Relaxed structures from a DFT study of Cl on C's site next to interstitial H in SiC (P63mc)

They can include metastable forms and reference structures, such as a clean host or a free molecule. Learned potentials proposed many of the starting structures, and made any amorphous part.

A periodic cell (C199ClHSi200, charge +2), relaxed in r2SCAN:
401
Lattice="15.3894 0 0 -7.6947 13.3276 0 0 0 20.1543" pbc="T T T"
Si 6.158 0.004 -0.001
Si 9.233 0.002 -0.001
Si 12.309 0.004 -0.001
Si -1.54 2.671 -0.001
Si 4.618 2.671 -0.001
Si 7.695 2.665 -0.001
Si 10.772 2.665 -0.001
Si 1.539 7.994 -0.002
Cl -6.156 10.663 1.839
C 3.136 0.008 1.852
C 6.161 -0.001 1.891
C 9.233 0.002 1.889
C 12.305 -0.001 1.891
C 15.33 0.008 1.852
C 1.539 2.713 1.859
C 4.624 2.676 1.888
C 7.696 2.665 1.889
C 10.77 2.665 1.889
C 13.842 2.676 1.888
C -0.005 5.339 1.889
C 3.082 5.339 1.889
C 6.155 5.32 1.885
C 9.233 5.333 1.89
C 12.312 5.32 1.885
C -1.535 7.995 1.889
C 1.539 7.999 1.889
C 4.613 7.995 1.889
C 7.684 7.971 1.883
C 10.782 7.971 1.883
C -3.051 10.659 1.884
C 0.011 10.668 1.886
C 3.067 10.668 1.886
C 6.129 10.659 1.884
Si 0.002 1.808 2.528
Si 3.076 1.808 2.528
Si 6.155 1.783 2.523
Si 9.233 1.778 2.523
Si 12.311 1.783 2.523
Si -1.536 4.44 2.523
Si 4.614 4.44 2.523
Si 7.694 4.435 2.524
Si 10.773 4.435 2.524
Si 1.539 4.461 2.514
Si -3.046 7.067 2.526
Si 0.006 7.105 2.523
Si 3.071 7.105 2.523
Si 6.124 7.067 2.526
Si 9.233 7.087 2.542
Si -1.49 9.766 2.526
Si 1.539 9.772 2.524
Si 4.567 9.766 2.526
Si -3.062 12.45 2.533
Si 0.006 12.446 2.524
Si 3.071 12.446 2.524
Si 6.139 12.45 2.533
Si -4.33 9.606 2.634
Si 7.407 9.606 2.634
Si -6.156 13.006 2.712
H 1.539 1.036 3.256
C -0.026 1.796 4.438
C 3.103 1.796 4.438
C 6.16 1.779 4.419
C 9.233 1.778 4.417
C 12.307 1.779 4.419
C -1.542 4.448 4.418
C 4.619 4.448 4.418
C 7.694 4.443 4.418
C 10.772 4.443 4.418
C 1.539 4.45 4.413
C -3.076 7.104 4.418
C 0 7.11 4.417
C 3.077 7.11 4.417
C 6.153 7.104 4.418
C 9.233 7.107 4.427
C -4.599 9.759 4.434
C -1.534 9.774 4.418
C 1.539 9.775 4.417
C 4.611 9.774 4.418
C 7.676 9.759 4.434
C -3.076 12.439 4.424
C 0.001 12.44 4.418
C 3.076 12.44 4.418
C 6.153 12.439 4.424
C -6.156 12.433 4.466
Si 6.164 0.007 5.047
Si 9.233 0.004 5.045
Si 12.302 0.007 5.047
Si 7.697 2.664 5.045
Si 10.769 2.664 5.045
Si 0 5.332 5.043
Si 3.077 5.332 5.043
Si 6.154 5.324 5.048
Si 9.233 5.318 5.05
Si 12.312 5.324 5.048
Si -1.532 7.994 5.049
Si 1.539 7.997 5.045
Si 4.609 7.994 5.049
Si -6.156 10.661 5.044
Si 0.008 10.667 5.048
Si 3.07 10.667 5.048
Si 3.101 0.018 5.082
Si 15.366 0.018 5.082
Si 1.539 2.68 5.054
Si 4.632 2.677 5.057
Si 13.835 2.677 5.057
Si 7.69 7.966 5.071
Si 10.777 7.966 5.071
Si -3.05 10.677 5.068
Si 6.128 10.677 5.068
C 6.157 0.002 6.933
C 9.233 0.001 6.931
C 12.31 0.002 6.933
C 1.539 2.67 6.937
C 4.623 2.67 6.941
C 7.695 2.667 6.932
C 10.771 2.667 6.932
C 13.844 2.67 6.941
C -3.079 5.332 6.933
C -0.001 5.332 6.93
C 3.078 5.332 6.93
C 6.156 5.332 6.933
C 9.233 5.33 6.933
C -4.616 7.994 6.94
C -1.539 7.997 6.931
C 1.539 7.997 6.93
C 4.616 7.997 6.931
C 7.693 7.994 6.94
C -3.076 10.662 6.939
C 0 10.663 6.932
C 3.077 10.663 6.932
C 6.153 10.662 6.939
C 9.233 10.655 6.922
C 3.083 0.004 6.951
C 15.384 0.004 6.951
Si 1.539 0.896 7.573
Si 4.625 0.895 7.574
Si 7.697 0.891 7.565
Si 10.77 0.891 7.565
Si 13.842 0.895 7.574
Si -0.003 3.557 7.567
Si 3.08 3.557 7.567
Si 6.159 3.555 7.57
Si 9.233 3.551 7.566
Si 12.308 3.555 7.57
Si -1.538 6.218 7.564
Si 1.539 6.22 7.563
Si 4.615 6.218 7.564
Si 7.694 6.213 7.571
Si 10.773 6.213 7.571
Si -3.073 8.883 7.57
Si 0.002 8.886 7.564
Si 3.075 8.886 7.564
Si 6.15 8.883 7.57
Si 9.233 8.881 7.57
Si -4.615 11.552 7.569
Si -1.533 11.555 7.569
Si 1.539 11.553 7.565
Si 4.61 11.555 7.569
Si 7.693 11.552 7.569
C 1.539 0.891 9.461
C 4.619 0.89 9.463
C 7.695 0.89 9.457
C 10.772 0.89 9.457
C 13.848 0.89 9.463
C -0.001 3.556 9.459
C 3.079 3.556 9.459
C 6.158 3.556 9.46
C 9.233 3.554 9.458
C 12.309 3.556 9.46
C -1.54 6.22 9.456
C 1.539 6.22 9.456
C 4.617 6.22 9.456
C 7.695 6.219 9.46
C 10.772 6.219 9.46
C -3.078 8.885 9.458
C 0 8.886 9.456
C 3.077 8.886 9.456
C 6.155 8.885 9.458
C 9.233 8.885 9.458
C -4.618 11.549 9.457
C 7.696 11.549 9.457
C -1.539 11.552 9.459
C 1.539 11.552 9.456
C 4.616 11.552 9.459
Si -0.001 0.002 10.081
Si 3.078 0.002 10.081
Si 6.158 0.002 10.083
Si 9.233 0.001 10.081
Si 12.309 0.002 10.083
Si -1.541 2.668 10.082
Si 1.539 2.669 10.081
Si 4.618 2.668 10.082
Si 7.695 2.666 10.082
Si 10.771 2.666 10.082
Si -3.078 5.331 10.082
Si 0 5.332 10.08
Si 3.077 5.332 10.08
Si 6.155 5.331 10.082
Si 9.233 5.329 10.082
Si -4.616 7.996 10.081
Si -1.537 7.996 10.079
Si 1.539 7.997 10.079
Si 4.614 7.996 10.079
Si 7.693 7.996 10.081
Si -6.156 10.662 10.081
Si -3.077 10.662 10.08
Si 0.001 10.662 10.08
Si 3.076 10.662 10.08
Si 6.154 10.662 10.08
C 0 0 11.968
C 3.078 0 11.968
C 6.157 0.001 11.969
C 9.233 0 11.968
C 12.31 0.001 11.969
C -1.54 2.667 11.969
C 1.539 2.667 11.967
C 4.617 2.667 11.969
C 7.695 2.666 11.969
C 10.772 2.666 11.969
C -3.078 5.331 11.968
C 0 5.332 11.967
C 3.077 5.332 11.967
C 6.155 5.331 11.968
C 9.233 5.33 11.968
C -4.617 7.997 11.968
C -1.538 7.997 11.966
C 1.539 7.997 11.967
C 4.615 7.997 11.966
C 7.694 7.997 11.968
C -6.156 10.662 11.968
C -3.078 10.662 11.968
C 0.001 10.663 11.967
C 3.077 10.663 11.967
C 6.155 10.662 11.968
Si -0.001 1.78 12.593
Si 3.078 1.78 12.593
Si 6.156 1.778 12.597
Si 9.233 1.777 12.598
Si 12.31 1.778 12.597
Si -1.539 4.444 12.596
Si 1.539 4.444 12.596
Si 4.616 4.444 12.596
Si 7.694 4.442 12.597
Si 10.773 4.442 12.597
Si -3.076 7.107 12.593
Si 0.001 7.108 12.595
Si 3.076 7.108 12.595
Si 6.153 7.107 12.593
Si 9.233 7.106 12.593
Si -4.617 9.774 12.593
Si -1.536 9.773 12.592
Si 1.539 9.773 12.596
Si 4.614 9.773 12.592
Si 7.694 9.774 12.593
Si -6.156 12.44 12.593
Si -3.076 12.441 12.593
Si 0.001 12.439 12.597
Si 3.076 12.439 12.597
Si 6.153 12.441 12.593
C 0 1.781 14.488
C 3.078 1.781 14.488
C 6.156 1.777 14.492
C 9.233 1.777 14.493
C 12.311 1.777 14.492
C -1.539 4.444 14.491
C 1.539 4.444 14.491
C 4.616 4.444 14.491
C 7.694 4.442 14.493
C 10.773 4.442 14.493
C -3.075 7.107 14.488
C 0.001 7.108 14.491
C 3.076 7.108 14.491
C 6.152 7.107 14.488
C 9.233 7.107 14.489
C -4.617 9.773 14.493
C -1.536 9.772 14.488
C 1.539 9.773 14.492
C 4.613 9.772 14.488
C 7.694 9.773 14.493
C -6.156 12.439 14.494
C -3.077 12.44 14.489
C 0.001 12.439 14.492
C 3.077 12.439 14.492
C 6.154 12.44 14.489
Si -0.003 0.007 15.099
Si 3.081 0.007 15.099
Si 6.159 0.001 15.11
Si 9.233 0.001 15.113
Si 12.308 0.001 15.11
Si -1.541 2.668 15.109
Si 1.539 2.669 15.109
Si 4.618 2.668 15.109
Si 7.695 2.665 15.113
Si 10.772 2.665 15.113
Si -3.077 5.329 15.11
Si 0 5.332 15.112
Si 3.077 5.332 15.112
Si 6.154 5.329 15.11
Si 9.233 5.328 15.11
Si -4.612 7.99 15.097
Si -1.536 7.995 15.108
Si 1.539 7.996 15.112
Si 4.613 7.995 15.108
Si 7.689 7.99 15.097
Si -6.156 10.662 15.099
Si -3.07 10.662 15.097
Si 0.002 10.663 15.111
Si 3.075 10.663 15.111
Si 6.147 10.662 15.097
C -0.004 0.011 16.991
C 3.081 0.011 16.991
C 6.158 0 17.002
C 9.233 0 17.005
C 12.309 0 17.002
C -1.541 2.668 16.999
C 1.539 2.668 17.001
C 4.618 2.668 16.999
C 7.695 2.665 17.004
C 10.772 2.665 17.004
C -3.076 5.33 17.003
C 0 5.332 17.002
C 3.077 5.332 17.002
C 6.154 5.33 17.003
C 9.233 5.329 17.004
C -4.608 7.987 16.99
C -1.537 7.995 17.001
C 1.539 7.996 17.004
C 4.614 7.995 17.001
C 7.685 7.987 16.99
C -6.156 10.66 17.024
C -3.066 10.658 16.99
C 0.002 10.661 17.004
C 3.076 10.661 17.004
C 6.143 10.658 16.99
Si 1.539 0.896 17.623
Si 4.625 0.897 17.625
Si 7.697 0.89 17.633
Si 10.77 0.89 17.633
Si 13.841 0.897 17.625
Si -0.003 3.557 17.628
Si 3.08 3.557 17.628
Si 6.156 3.553 17.63
Si 9.233 3.551 17.633
Si 12.31 3.553 17.63
Si -1.537 6.217 17.63
Si 1.539 6.219 17.632
Si 4.615 6.217 17.63
Si 7.691 6.209 17.626
Si 10.775 6.209 17.626
Si 9.233 8.84 17.574
Si -3.071 8.881 17.618
Si 0.002 8.885 17.63
Si 3.075 8.885 17.63
Si 6.148 8.881 17.618
Si -4.58 11.571 17.575
Si -1.529 11.554 17.627
Si 1.539 11.553 17.63
Si 4.607 11.554 17.627
Si 7.657 11.571 17.575
C 1.539 0.892 19.525
C 4.621 0.891 19.521
C 7.695 0.888 19.531
C 10.772 0.888 19.531
C 13.846 0.891 19.521
C -0.005 3.557 19.522
C 3.082 3.557 19.522
C 6.157 3.553 19.527
C 9.233 3.555 19.531
C 12.309 3.553 19.527
C -1.54 6.219 19.529
C 1.539 6.22 19.53
C 4.617 6.219 19.529
C 7.694 6.218 19.529
C 10.773 6.218 19.529
C -3.074 8.882 19.523
C 0.001 8.886 19.53
C 3.077 8.886 19.53
C 6.152 8.882 19.523
C 9.233 8.851 19.493
C -4.591 11.56 19.491
C -1.539 11.551 19.529
C 1.539 11.553 19.528
C 4.616 11.551 19.529
C 7.669 11.56 19.491
Si 9.233 10.659 19.673
Si -0.006 0.019 20.135
Si 3.083 0.019 20.135
Si 1.539 2.686 20.143
Si -3.074 5.325 20.148
Si 6.151 5.325 20.148
Si -4.597 7.984 20.132
Si -1.529 7.99 20.149
Si 4.606 7.99 20.149
Si 7.674 7.984 20.132
Si -3.06 10.649 20.133
Si 6.137 10.649 20.133
Si 0.005 10.662 20.148
Si 3.072 10.662 20.148
Si 0 5.331 20.152
Si 3.077 5.331 20.152
Si 9.233 5.327 20.152

A periodic cell (C199ClHSi200, charge +1, net moment 1 μB), relaxed in r2SCAN:
401
Lattice="15.3894 0 0 -7.6947 13.3276 0 0 0 20.1543" pbc="T T T"
Si 15.386 -0.001 0.001
Si -1.539 2.666 0
Si 1.537 2.667 0.001
Si 10.773 2.669 0.001
Si -0.001 5.33 0
Si 3.077 5.335 0.002
Si 9.234 5.336 0.002
Si 12.31 5.331 0.001
Si -1.541 7.992 -0.001
Si 4.619 7.996 0
Si 7.695 7.995 0
Si 10.769 7.992 0.001
Si 6.156 10.662 -0.001
C 3.039 0.043 1.85
Cl -1.534 13.326 1.85
C 12.32 0.005 1.886
C 15.378 0.002 1.889
C -1.539 2.667 1.889
C 1.532 2.672 1.891
C 4.569 2.693 1.859
C 7.747 2.686 1.861
C 10.777 2.665 1.891
C -3.078 5.33 1.889
C -0.002 5.33 1.889
C 3.071 5.343 1.891
C 9.237 5.34 1.891
C 6.154 5.357 1.875
C -1.535 7.991 1.89
C 1.54 7.985 1.886
C 4.613 8.001 1.89
C 7.693 7.994 1.889
C 10.768 7.988 1.889
C -3.057 10.604 1.85
C 0.018 10.634 1.882
C 9.192 10.639 1.859
C 3.082 10.659 1.889
C 6.147 10.664 1.889
C 1.568 13.326 1.884
Si -0.004 1.776 2.522
Si 3.066 1.788 2.522
Si 9.247 1.787 2.53
Si 12.317 1.783 2.523
Si -1.541 4.442 2.521
Si 1.537 4.447 2.522
Si 10.771 4.448 2.522
Si 4.623 4.471 2.528
Si 7.687 4.47 2.53
Si -3.084 7.106 2.521
Si -0.001 7.099 2.522
Si 3.079 7.107 2.522
Si 6.155 7.118 2.515
Si 9.234 7.109 2.522
Si 1.568 9.737 2.523
Si -4.643 9.764 2.528
Si -1.539 9.755 2.528
Si 4.621 9.771 2.522
Si 7.681 9.765 2.513
Si -6.175 12.422 2.527
Si 3.122 12.432 2.525
Si 6.159 12.44 2.522
Si 0.264 12.284 2.618
Si 6.156 2.359 2.709
Si -3.552 12.164 2.702
H -4.733 11.48 3.248
C -0.004 1.781 4.419
C 3.08 1.781 4.421
C 9.233 1.78 4.423
C 12.312 1.778 4.418
C -1.54 4.443 4.417
C 1.537 4.445 4.418
C 10.773 4.444 4.419
C 4.608 4.453 4.425
C 7.703 4.452 4.427
C -3.078 7.104 4.419
C 0 7.107 4.417
C 3.076 7.111 4.418
C 6.154 7.11 4.414
C 9.232 7.107 4.42
C -4.62 9.743 4.438
C -1.537 9.772 4.422
C 1.541 9.77 4.417
C 4.615 9.774 4.417
C 7.688 9.772 4.413
C 0.02 12.431 4.429
C 3.082 12.44 4.418
C 6.15 12.44 4.418
C -6.184 12.453 4.437
C 6.16 1.804 4.459
C -3.071 12.442 4.465
Si 6.158 0.009 5.037
Si 12.317 0.003 5.046
Si -1.539 2.669 5.042
Si 1.533 2.67 5.043
Si 10.779 2.672 5.045
Si -3.076 5.33 5.042
Si -0.002 5.33 5.042
Si 3.069 5.338 5.048
Si 6.155 5.337 5.044
Si 9.24 5.338 5.049
Si -1.54 7.987 5.044
Si 1.539 7.99 5.045
Si 4.617 7.996 5.041
Si 7.693 7.996 5.04
Si 3.083 10.659 5.045
Si 6.155 10.662 5.041
Si 3.055 0.014 5.076
Si 9.258 0.013 5.063
Si 15.374 0.008 5.054
Si 4.597 2.686 5.076
Si 7.714 2.688 5.079
Si 10.77 7.98 5.055
Si -3.081 10.638 5.078
Si 0.001 10.637 5.062
Si 9.223 10.657 5.051
C 3.072 0.004 6.949
C 6.161 0.003 6.924
C 9.236 0.001 6.938
C 12.31 0.002 6.932
C 15.382 0.004 6.941
C -1.54 2.667 6.931
C 1.537 2.667 6.933
C 4.611 2.67 6.949
C 10.773 2.667 6.933
C -3.078 5.331 6.932
C -0.001 5.332 6.931
C 3.074 5.334 6.935
C 6.155 5.333 6.932
C 9.236 5.332 6.937
C -1.54 7.996 6.932
C 1.538 7.997 6.931
C 4.616 7.997 6.929
C 7.694 7.997 6.93
C 10.772 7.99 6.942
C 0 10.661 6.937
C 3.078 10.663 6.93
C 6.155 10.663 6.93
C 9.23 10.661 6.937
C 7.701 2.671 6.951
C -3.078 10.656 6.95
Si 1.53 0.893 7.572
Si 4.616 0.891 7.568
Si 7.697 0.891 7.569
Si 10.777 0.892 7.567
Si 13.848 0.892 7.567
Si -0.003 3.556 7.563
Si 3.07 3.559 7.571
Si 6.155 3.561 7.57
Si 9.241 3.56 7.573
Si 12.313 3.556 7.563
Si -1.54 6.217 7.563
Si 1.536 6.22 7.564
Si 4.615 6.221 7.563
Si 7.695 6.222 7.563
Si 10.774 6.217 7.57
Si -3.08 8.877 7.572
Si -0.001 8.88 7.566
Si 3.078 8.884 7.562
Si 6.156 8.885 7.561
Si 9.232 8.882 7.565
Si -4.623 11.549 7.57
Si 1.543 11.549 7.566
Si -1.539 11.551 7.567
Si 4.618 11.551 7.562
Si 7.691 11.552 7.565
C 1.536 0.891 9.462
C 4.618 0.888 9.459
C 7.695 0.889 9.459
C 10.772 0.89 9.459
C 13.848 0.891 9.46
C -0.002 3.555 9.457
C 3.075 3.556 9.462
C 6.156 3.556 9.46
C 9.236 3.555 9.463
C 12.311 3.555 9.457
C -1.54 6.219 9.457
C 1.537 6.221 9.457
C 4.616 6.22 9.456
C 7.695 6.22 9.457
C 10.773 6.218 9.462
C -3.078 8.883 9.462
C -0.001 8.885 9.458
C 3.077 8.885 9.455
C 6.155 8.886 9.455
C 9.233 8.884 9.458
C -4.619 11.55 9.46
C -1.539 11.552 9.458
C 1.539 11.551 9.457
C 4.616 11.551 9.456
C 7.693 11.551 9.458
Si 3.076 0 10.08
Si 6.156 0 10.081
Si 9.235 0 10.08
Si 12.312 0 10.08
Si 15.386 0.001 10.081
Si -1.54 2.667 10.081
Si 1.536 2.667 10.082
Si 4.616 2.668 10.08
Si 7.695 2.668 10.081
Si 10.774 2.667 10.082
Si -3.078 5.331 10.081
Si -0.001 5.331 10.08
Si 3.076 5.333 10.08
Si 6.155 5.334 10.08
Si 9.234 5.333 10.082
Si -1.539 7.995 10.081
Si 1.539 7.996 10.079
Si 4.617 7.997 10.078
Si 7.694 7.997 10.079
Si 10.771 7.995 10.082
Si -3.079 10.661 10.08
Si 0 10.662 10.079
Si 3.079 10.662 10.078
Si 6.155 10.662 10.079
Si 9.231 10.661 10.08
C -0.002 0 11.968
C 3.077 0 11.967
C 6.156 0 11.968
C 9.234 0 11.967
C 12.311 0 11.967
C -1.539 2.666 11.969
C 1.537 2.667 11.969
C 4.616 2.666 11.968
C 7.695 2.666 11.968
C 10.774 2.666 11.969
C -3.078 5.331 11.969
C -0.001 5.331 11.968
C 3.077 5.332 11.967
C 6.155 5.333 11.967
C 9.233 5.332 11.969
C -4.618 7.996 11.968
C -1.539 7.995 11.968
C 1.539 7.996 11.966
C 4.616 7.997 11.966
C 7.694 7.997 11.967
C -3.078 10.662 11.967
C 0 10.662 11.966
C 3.078 10.662 11.965
C 6.155 10.662 11.967
C 9.232 10.662 11.967
Si -0.001 1.777 12.597
Si 3.076 1.778 12.594
Si 6.155 1.778 12.593
Si 9.235 1.778 12.594
Si 12.312 1.777 12.597
Si -1.539 4.443 12.598
Si 1.538 4.444 12.597
Si 4.616 4.445 12.594
Si 7.694 4.445 12.594
Si 10.773 4.443 12.597
Si -3.078 7.107 12.597
Si 0 7.107 12.597
Si 3.078 7.109 12.596
Si 6.155 7.109 12.596
Si 9.232 7.109 12.597
Si -4.619 9.772 12.594
Si -1.539 9.772 12.593
Si 1.541 9.772 12.593
Si 4.617 9.773 12.595
Si 7.693 9.773 12.596
Si -6.158 12.438 12.594
Si -3.079 12.439 12.593
Si 0.001 12.439 12.592
Si 3.08 12.438 12.593
Si 6.155 12.438 12.596
C -0.001 1.777 14.492
C 3.076 1.778 14.489
C 6.156 1.778 14.49
C 9.235 1.777 14.489
C 12.312 1.777 14.492
C -1.539 4.443 14.493
C 1.538 4.443 14.492
C 4.616 4.446 14.488
C 7.694 4.446 14.488
C 10.773 4.443 14.492
C -3.078 7.107 14.492
C 0.001 7.107 14.492
C 3.078 7.109 14.491
C 6.155 7.109 14.491
C 9.232 7.108 14.491
C -4.62 9.772 14.488
C -1.539 9.772 14.488
C 1.542 9.771 14.487
C 4.617 9.773 14.491
C 7.693 9.773 14.491
C -6.159 12.438 14.488
C -3.079 12.438 14.49
C 0.001 12.438 14.489
C 3.081 12.437 14.488
C 6.155 12.438 14.491
Si 3.072 -0.001 15.101
Si 6.156 0 15.098
Si 9.24 -0.001 15.1
Si 12.313 0 15.112
Si 15.387 0 15.111
Si -1.539 2.666 15.114
Si 1.536 2.667 15.111
Si 4.614 2.671 15.101
Si 7.697 2.671 15.101
Si 10.775 2.667 15.112
Si -3.077 5.331 15.114
Si -0.001 5.331 15.114
Si 3.077 5.333 15.111
Si 6.155 5.334 15.111
Si 9.234 5.333 15.111
Si -1.539 7.994 15.111
Si 1.54 7.995 15.112
Si 4.617 7.997 15.113
Si 7.694 7.997 15.113
Si 10.771 7.994 15.111
Si -3.082 10.657 15.1
Si 0.004 10.656 15.099
Si 3.08 10.66 15.11
Si 6.155 10.661 15.113
Si 9.231 10.661 15.111
C 6.157 -0.001 17.006
C 12.313 -0.001 17.003
C 15.387 0 16.999
C -1.539 2.666 17.004
C 1.537 2.667 17
C 4.614 2.675 16.991
C 7.698 2.675 16.991
C 10.774 2.666 17.002
C -3.078 5.33 17.004
C 0 5.331 17.004
C 3.077 5.333 17
C 6.155 5.333 17.001
C 9.234 5.333 17
C -1.538 7.994 17.001
C 1.541 7.995 17.003
C 4.617 7.997 17.003
C 7.693 7.996 17.001
C 10.771 7.994 16.999
C -3.085 10.654 16.99
C 0.009 10.654 16.989
C 3.08 10.66 17.001
C 6.155 10.661 17.002
C 9.231 10.661 17.001
C -4.626 13.325 16.991
C 1.549 13.324 16.991
Si 1.529 0.892 17.627
Si 4.591 0.904 17.582
Si 7.723 0.904 17.581
Si 10.781 0.891 17.628
Si 13.851 0.89 17.632
Si -0.002 3.555 17.634
Si 3.071 3.561 17.628
Si 6.156 3.56 17.625
Si 9.24 3.561 17.628
Si 12.313 3.555 17.635
Si -1.539 6.217 17.634
Si 1.538 6.218 17.632
Si 4.615 6.221 17.632
Si 7.696 6.221 17.632
Si 10.773 6.219 17.633
Si -3.081 8.874 17.626
Si 0.002 8.876 17.627
Si 3.079 8.883 17.632
Si 6.156 8.885 17.634
Si 9.233 8.881 17.63
Si -4.622 11.547 17.625
Si -1.538 11.516 17.579
Si 1.545 11.547 17.62
Si 4.619 11.55 17.632
Si 7.691 11.552 17.63
C 1.535 0.891 19.521
C 4.602 0.899 19.492
C 7.718 0.897 19.492
C 10.773 0.889 19.529
C 13.85 0.89 19.527
C -0.001 3.554 19.53
C 3.075 3.556 19.523
C 6.157 3.556 19.526
C 9.237 3.557 19.523
C 12.311 3.553 19.531
C -1.539 6.218 19.53
C 1.538 6.218 19.528
C 4.614 6.22 19.527
C 7.697 6.219 19.526
C 10.773 6.218 19.527
C -3.078 8.879 19.52
C 0 8.883 19.528
C 3.078 8.884 19.53
C 6.156 8.885 19.531
C 9.233 8.879 19.522
C -4.619 11.548 19.525
C -1.534 11.523 19.488
C 1.544 11.548 19.523
C 4.616 11.551 19.529
C 7.69 11.553 19.522
Si -1.536 13.324 19.755
Si 4.613 2.683 20.139
Si 7.701 2.682 20.139
Si 6.156 5.345 20.15
Si -3.089 10.647 20.135
Si 0.018 10.651 20.135
Si 9.217 10.652 20.144
Si -4.633 13.324 20.137
Si 1.556 13.318 20.137
Si 12.318 0 20.15
Si 1.542 7.99 20.15
Si 3.087 10.656 20.15
